Relaxed crystal structures

TbCd2 (P6/mmm), relaxed in PBE:
{"group": "P6/mmm", "cell": {"a": 4.975, "c": 3.469}, "sites": [["Tb", "1a", 0, 0, 0], ["Cd", "2d", "1/3", "2/3", 0.5]]}

LaSn2 (P6/mmm), relaxed in PBE:
{"group": "P6/mmm", "cell": {"a": 5.02, "c": 4.218}, "sites": [["La", "1a", 0, 0, 0], ["Sn", "2d", "1/3", "2/3", 0.5]]}
